Relaxed structures: R-3m LiCoO2(10-14) on Fd-3m Si(110)

4 cells of LiCoO2(10-14) on 3 of Si(110), with [20-2-1] along [001]; the film is strained by +2.8% and −3.7% in the plane and +0.8% along its normal. The learned potential PET-MAD placed the film on the substrate, for up to three pairs of terminations. DFT then relaxed up to 6 Å on each side of the interface, with the rest of the substrate held and the rest of the film rigid, and the same atoms of each slab alone.

The interface (36 Co, 6 H, 36 Li, 72 O and 72 Si atoms), relaxed in r2SCAN+rVV10:
222
Lattice="0 5.431 0 -11.5209 0 0 0 0 53.76" pbc="T T F"
H -11.513 2.223 6.628
H -7.673 2.223 6.628
H -3.832 2.223 6.628
H -9.589 4.58 6.628
H -5.749 4.58 6.628
H -1.909 4.58 6.628
Si -9.593 0.02 7.843
Si -5.753 0.02 7.843
Si -1.913 0.02 7.843
Si -11.513 1.355 7.844
Si -7.672 1.355 7.844
Si -3.832 1.355 7.844
Si -11.515 2.723 9.744
Si -7.675 2.723 9.744
Si -3.834 2.723 9.744
Si -9.594 4.077 9.742
Si -5.754 4.077 9.742
Si -1.914 4.077 9.742
Si -9.599 0.004 11.658
Si -5.758 0.004 11.658
Si -1.918 0.004 11.658
Si -11.517 1.359 11.656
Si -7.677 1.359 11.656
Si -3.836 1.359 11.656
Si -7.681 2.716 13.571
Si -3.84 2.716 13.571
Si 0 2.716 13.571
Si -9.601 4.073 13.571
Si -5.76 4.073 13.571
Si -1.92 4.073 13.571
Si -9.601 0 15.491
Si -5.76 0 15.491
Si -1.92 0 15.491
Si -7.681 1.358 15.491
Si -3.84 1.358 15.491
Si 0 1.358 15.491
Si -7.681 2.716 17.411
Si -3.84 2.716 17.411
Si 0 2.716 17.411
Si -9.601 4.073 17.411
Si -5.76 4.073 17.411
Si -1.92 4.073 17.411
Si -9.601 0 19.331
Si -5.76 0 19.331
Si -1.92 0 19.331
Si -7.681 1.358 19.331
Si -3.84 1.358 19.331
Si 0 1.358 19.331
Si -7.681 2.716 21.251
Si -3.84 2.716 21.251
Si 0 2.716 21.251
Si -9.601 4.073 21.251
Si -5.76 4.073 21.251
Si -1.92 4.073 21.251
Si -9.601 0 23.172
Si -5.76 0 23.172
Si -1.92 0 23.172
Si -7.681 1.358 23.172
Si -3.84 1.358 23.172
Si 0 1.358 23.172
Si -11.482 2.763 25.032
Si -3.882 2.764 25.032
Si -7.683 2.689 25.133
Si -1.921 4.029 25.053
Si -9.553 4.103 25.134
Si -5.811 4.102 25.134
Si -3.845 1.278 26.806
Si 0 1.278 26.807
Si -1.923 0.029 26.885
Si -9.568 0.059 27.075
Si -5.798 0.06 27.074
Si -7.683 1.46 27.164
Si -3.725 2.684 28.57
Si -0.125 2.684 28.57
Si -1.925 4.056 28.699
Si -7.684 3.042 28.948
Si -9.861 4.044 28.898
Si -5.51 4.045 28.897
O -1.925 4.376 30.382
O -10.403 4.415 30.489
O -4.969 4.415 30.489
Co -3.413 2.977 30.81
Co -0.438 2.977 30.81
Li -3.403 0.377 31.029
Li -0.449 0.377 31.029
Co -9.037 3.035 30.967
Co -6.336 3.035 30.967
O -7.686 4.353 31.038
O -1.926 1.827 31.123
Li -9.058 0.352 31.17
Li -6.315 0.351 31.17
O -10.531 1.805 31.155
O -4.841 1.805 31.155
O -7.687 1.782 31.271
O -3.363 3.112 32.921
O -0.489 3.112 32.921
Co -10.575 1.821 33.037
Co -4.799 1.821 33.037
Co -1.926 1.832 33.001
O -9.157 3.08 32.968
O -6.216 3.08 32.969
O -3.36 0.539 33.111
O -0.492 0.539 33.111
Co -7.687 1.822 33.106
Li -7.687 4.488 33.069
O -9.133 0.549 33.168
O -6.24 0.549 33.168
Li -10.586 4.472 33.181
Li -4.788 4.472 33.182
Li -1.927 4.47 33.159
O -1.926 1.741 34.937
Co -3.361 0.478 35.046
Co -0.491 0.479 35.046
O -10.579 1.742 34.965
O -7.687 1.743 35.013
O -4.795 1.741 34.965
Li -3.36 3.173 35.047
Li -0.493 3.173 35.047
Co -9.132 0.48 35.069
Co -6.242 0.48 35.069
Li -9.129 3.182 35.075
Li -6.245 3.182 35.074
O -10.571 4.644 35.155
O -7.687 4.647 35.154
O -4.802 4.644 35.155
O -1.926 4.642 35.151
O -9.127 0.406 36.965
O -6.247 0.406 36.965
O -3.366 0.406 36.965
O -0.486 0.406 36.965
Li -10.567 1.856 37.057
Li -7.687 1.856 37.057
Li -4.807 1.856 37.057
Li -1.927 1.856 37.057
O -9.127 3.305 37.149
O -6.247 3.305 37.149
O -3.366 3.305 37.149
O -0.486 3.305 37.149
Co -10.567 4.571 37.057
Co -7.687 4.571 37.057
Co -4.806 4.571 37.057
Co -1.926 4.571 37.057
O -10.567 4.496 38.969
O -7.687 4.496 38.969
O -4.807 4.496 38.969
O -1.926 4.496 38.969
Li -9.127 0.515 39.061
Li -6.247 0.515 39.061
Li -3.367 0.515 39.061
Li -0.486 0.515 39.061
Co -9.127 3.23 39.061
Co -6.247 3.23 39.061
Co -3.366 3.23 39.061
Co -0.486 3.23 39.061
O -10.567 1.964 39.153
O -7.687 1.964 39.153
O -4.806 1.964 39.153
O -1.926 1.964 39.153
O -9.127 3.155 40.973
O -6.247 3.155 40.973
O -3.366 3.155 40.973
O -0.486 3.155 40.973
Co -10.567 1.889 41.065
Co -7.687 1.889 41.065
Co -4.806 1.889 41.065
Co -1.926 1.889 41.065
Li -10.567 4.605 41.065
Li -7.687 4.605 41.065
Li -4.807 4.605 41.065
Li -1.927 4.605 41.065
O -9.127 0.623 41.157
O -6.247 0.623 41.157
O -3.366 0.623 41.157
O -0.486 0.623 41.157
O -10.567 1.814 42.977
O -7.687 1.814 42.977
O -4.807 1.814 42.977
O -1.926 1.814 42.977
Co -9.127 0.548 43.069
Co -6.247 0.548 43.069
Co -3.366 0.548 43.069
Co -0.486 0.548 43.069
Li -9.127 3.264 43.069
Li -6.247 3.264 43.069
Li -3.367 3.264 43.069
Li -0.486 3.264 43.069
O -10.567 4.713 43.161
O -7.687 4.713 43.161
O -4.806 4.713 43.161
O -1.926 4.713 43.161
O -9.126 0.474 44.974
O -6.246 0.474 44.974
O -3.366 0.474 44.974
O -0.485 0.474 44.974
Li -10.57 1.893 45.127
Li -7.69 1.893 45.127
Li -4.809 1.893 45.127
Li -1.929 1.893 45.127
Co -10.567 4.653 45.084
Co -7.687 4.653 45.084
Co -4.806 4.653 45.084
Co -1.926 4.653 45.084
O -9.127 3.401 45.208
O -6.247 3.401 45.208
O -3.366 3.401 45.208
O -0.486 3.401 45.208
Co -9.126 3.288 47.032
Co -6.245 3.288 47.032
Co -3.365 3.288 47.032
Co -0.485 3.288 47.032
O -10.565 4.577 47
O -7.685 4.577 47
O -4.805 4.577 47
O -1.925 4.577 47
Li -9.127 0.647 47.154
Li -6.247 0.647 47.154
Li -3.367 0.647 47.154
Li -0.486 0.647 47.154
O -10.565 2.08 47.152
O -7.685 2.08 47.152
O -4.805 2.08 47.152
O -1.924 2.08 47.152

The strained slab of R-3m LiCoO2(10-14) alone (36 Co, 36 Li and 72 O atoms), relaxed in r2SCAN+rVV10:
144
Lattice="0 5.431 0 -11.5209 0 0 0 0 30.24" pbc="T T F"
O -10.568 4.414 7.038
O -7.688 4.414 7.038
O -4.807 4.414 7.038
O -1.927 4.414 7.038
Li -9.128 0.414 7.066
Li -6.248 0.414 7.066
Li -3.368 0.414 7.066
Li -0.487 0.414 7.066
O -10.568 1.919 7.196
O -7.688 1.919 7.196
O -4.807 1.919 7.196
O -1.927 1.919 7.196
Co -9.128 3.211 7.152
Co -6.247 3.211 7.152
Co -3.367 3.211 7.152
Co -0.487 3.211 7.152
O -9.127 3.092 8.991
O -6.247 3.092 8.991
O -3.367 3.092 8.991
O -0.487 3.092 8.991
Co -10.568 1.842 9.101
Co -7.688 1.842 9.101
Co -4.807 1.842 9.101
Co -1.927 1.842 9.101
Li -10.569 4.59 9.057
Li -7.689 4.59 9.057
Li -4.808 4.59 9.057
Li -1.928 4.59 9.057
O -9.128 0.585 9.212
O -6.247 0.585 9.212
O -3.367 0.585 9.212
O -0.487 0.585 9.212
O -10.568 1.776 11.022
O -7.688 1.776 11.022
O -4.807 1.776 11.022
O -1.927 1.776 11.022
Co -9.128 0.511 11.112
Co -6.247 0.511 11.112
Co -3.367 0.511 11.112
Co -0.487 0.511 11.112
Li -9.128 3.223 11.137
Li -6.248 3.223 11.137
Li -3.368 3.223 11.137
Li -0.487 3.223 11.137
O -10.568 4.676 11.206
O -7.688 4.676 11.206
O -4.807 4.676 11.206
O -1.927 4.676 11.206
O -9.128 0.44 13.023
O -6.247 0.44 13.023
O -3.367 0.44 13.023
O -0.487 0.44 13.023
Li -10.568 1.89 13.116
Li -7.688 1.89 13.116
Li -4.808 1.89 13.116
Li -1.927 1.89 13.116
Co -10.568 4.606 13.115
Co -7.687 4.606 13.115
Co -4.807 4.606 13.115
Co -1.927 4.606 13.115
O -9.127 3.34 13.208
O -6.247 3.34 13.208
O -3.367 3.34 13.208
O -0.487 3.34 13.208
O -10.568 4.53 15.027
O -7.688 4.53 15.027
O -4.807 4.53 15.027
O -1.927 4.53 15.027
Li -9.128 0.549 15.119
Li -6.248 0.549 15.119
Li -3.368 0.549 15.119
Li -0.487 0.549 15.119
Co -9.127 3.265 15.119
Co -6.247 3.265 15.119
Co -3.367 3.265 15.119
Co -0.487 3.265 15.119
O -10.568 1.999 15.211
O -7.687 1.999 15.211
O -4.807 1.999 15.211
O -1.927 1.999 15.211
O -9.128 3.189 17.031
O -6.247 3.189 17.031
O -3.367 3.189 17.031
O -0.487 3.189 17.031
Co -10.568 1.924 17.123
Co -7.687 1.924 17.123
Co -4.807 1.924 17.123
Co -1.927 1.924 17.123
Li -10.568 4.639 17.123
Li -7.688 4.639 17.123
Li -4.808 4.639 17.123
Li -1.927 4.639 17.123
O -9.127 0.658 17.215
O -6.247 0.658 17.215
O -3.367 0.658 17.215
O -0.487 0.658 17.215
O -10.568 1.849 19.035
O -7.688 1.849 19.035
O -4.807 1.849 19.035
O -1.927 1.849 19.035
Co -9.127 0.583 19.127
Co -6.247 0.583 19.127
Co -3.367 0.583 19.127
Co -0.487 0.583 19.127
Li -9.128 3.298 19.127
Li -6.248 3.298 19.127
Li -3.368 3.298 19.127
Li -0.487 3.298 19.127
O -10.568 4.748 19.219
O -7.687 4.748 19.219
O -4.807 4.748 19.219
O -1.927 4.748 19.219
O -9.127 0.509 21.032
O -6.247 0.509 21.032
O -3.366 0.509 21.032
O -0.486 0.509 21.032
Co -10.567 4.687 21.142
Co -7.687 4.687 21.142
Co -4.807 4.687 21.142
Co -1.927 4.687 21.142
Li -10.57 1.927 21.185
Li -7.69 1.927 21.185
Li -4.81 1.927 21.185
Li -1.93 1.927 21.185
O -9.127 3.436 21.267
O -6.247 3.436 21.267
O -3.367 3.436 21.267
O -0.487 3.436 21.267
Co -9.126 3.322 23.09
Co -6.246 3.322 23.09
Co -3.366 3.322 23.09
Co -0.486 3.322 23.09
O -10.566 4.612 23.058
O -7.686 4.612 23.058
O -4.806 4.612 23.058
O -1.925 4.612 23.058
Li -9.128 0.682 23.213
Li -6.247 0.682 23.213
Li -3.367 0.682 23.213
Li -0.487 0.682 23.213
O -10.566 2.115 23.21
O -7.685 2.115 23.21
O -4.805 2.115 23.21
O -1.925 2.115 23.21
